Relaxed crystal structures

Nd3FeO6 (Cmc21), relaxed in r2SCAN:
{"group": "Cmc2_1", "cell": {"a": 9.219, "b": 11.557, "c": 5.625}, "sites": [["Nd", "4a", 0, 0.1041, 0], ["Nd", "8b", 0.1924, 0.394, 0.0439], ["Fe", "4a", 0, 0.3083, 0.5762], ["O", "4a", 0, 0.284, 0.2452], ["O", "4a", 0, 0.4583, 0.715], ["O", "8b", 0.1542, 0.2395, 0.7465], ["O", "8b", 0.1598, 0.0132, 0.2731]]}

Ca3MoO6 (Cmc21), relaxed in r2SCAN:
{"group": "Cmc2_1", "cell": {"a": 9.189, "b": 11.383, "c": 5.927}, "sites": [["Ca", "4a", 0, 0.0783, 0], ["Ca", "8b", 0.2212, 0.398, -0.0179], ["Mo", "4a", 0, 0.3312, 0.4691], ["O", "4a", 0, 0.2807, 0.1834], ["O", "4a", 0, 0.4866, 0.4684], ["O", "8b", 0.1543, 0.2795, 0.6157], ["O", "8b", 0.1638, -0.0072, 0.2443]]}
